Relaxed structures: P4/nmm LaSF(001) on Fm-3m CaS(100)

1 cell of LaSF(001) on 1 of CaS(100), with [010] along [011]; the film is strained by −0.5% and −0.5% in the plane and +0.6% along its normal. The learned potential PET-MAD placed the film on the substrate, for up to three pairs of terminations. DFT then relaxed up to 6 Å on each side of the interface, with the rest of the substrate held and the rest of the film rigid, and the same atoms of each slab alone.

The interface (7 Ca, 6 F, 6 La and 13 S atoms), relaxed in r2SCAN+rVV10:
32
Lattice="4.0193 0 0 0 4.0193 0 0 0 51.84" pbc="T T F"
S 2.013 2.008 6.652
Ca 0.003 4.017 6.734
Ca 2.012 2.009 9.492
S 0.001 4.019 9.527
Ca 0 0 12.35
S 2.01 2.01 12.35
S 0 0 15.192
Ca 2.01 2.01 15.192
Ca 0 0 18.034
S 2.01 2.01 18.034
S 4.018 0.001 20.852
Ca 2.009 2.01 20.89
Ca 4.017 0.001 23.645
S 2.008 2.011 23.791
S 4.017 0.001 26.343
La 2.007 2.011 27.066
F 2.009 0 28.688
F 4.018 2.008 28.688
La 0 4.018 30.283
S 2.009 2.008 31.119
S 4.019 4.017 33.227
La 2.009 2.007 34.06
F 4.019 2.007 35.659
F 2.009 4.018 35.661
La 4.019 4.017 37.26
S 2.009 2.008 38.093
S 4.019 4.017 40.201
La 2.007 2.005 41.033
F 0.002 2.005 42.643
F 2.011 4.016 42.645
La 4.017 4.016 44.267
S 2.007 2.012 45.173

The strained slab of P4/nmm LaSF(001) alone (6 F, 6 La and 6 S atoms), relaxed in r2SCAN+rVV10:
18
Lattice="4.0193 0 0 0 4.0193 0 0 0 33.6" pbc="T T F"
S 4.018 4.017 7.313
La 2.007 2.007 8.224
F 4.018 2.006 9.824
F 2.008 4.016 9.825
La 4.018 4.016 11.424
S 2.008 2.007 12.26
S 4.017 4.016 14.367
La 2.008 2.007 15.2
F 4.017 2.007 16.799
F 2.008 4.017 16.802
La 4.017 4.017 18.401
S 2.008 2.007 19.234
S 4.017 4.016 21.341
La 2.005 2.005 22.173
F 0 2.004 23.784
F 2.01 4.016 23.785
La 4.016 4.016 25.408
S 2.005 2.012 26.313
